Relaxed surfaces of TlCrGeSeS3 (P-1)

Miller indices refer to the conventional cell with roughly a = 6.0 Å, b = 6.0 Å, c = 12.0 Å, alpha = 91.3°, beta = 79.6°, gamma = 119.8°. A slab's termination, or an adsorbate's site, needn't be the most stable one. Unless it was free, the lattice is the bulk crystal's, which may come from another functional.

A (001) slab (4 Cr, 4 Ge, 12 S, 4 Se and 4 Tl atoms), relaxed in r2SCAN:
28
Lattice="6.0181 0 0 -0.0064 10.3831 0 0 0 23.0988" pbc="T T F"
Se 0.026 0.004 7.194
Se 3.032 5.196 7.194
Tl 3.024 1.734 7.378
Tl 0.012 6.925 7.378
Ge 0.002 0.002 9.464
Ge 3.008 5.193 9.464
S 3.838 0.019 10.095
S 1.105 1.874 10.136
S 4.08 3.302 10.136
S 0.826 5.211 10.095
S 4.111 7.065 10.136
S 1.067 8.494 10.136
Cr -0.002 3.479 11.521
Cr 3.004 8.671 11.521
Cr 3.008 1.713 11.577
Cr -0.004 6.904 11.577
S 4.944 1.889 12.962
S 1.901 3.318 12.963
S 5.186 5.172 13.004
S 1.932 7.081 12.962
S 4.906 8.509 12.963
S 2.174 10.364 13.004
Ge 3.004 5.19 13.635
Ge 6.01 10.381 13.635
Tl 6 3.458 15.721
Tl 2.987 8.649 15.721
Se 2.98 5.187 15.905
Se 5.985 10.379 15.905
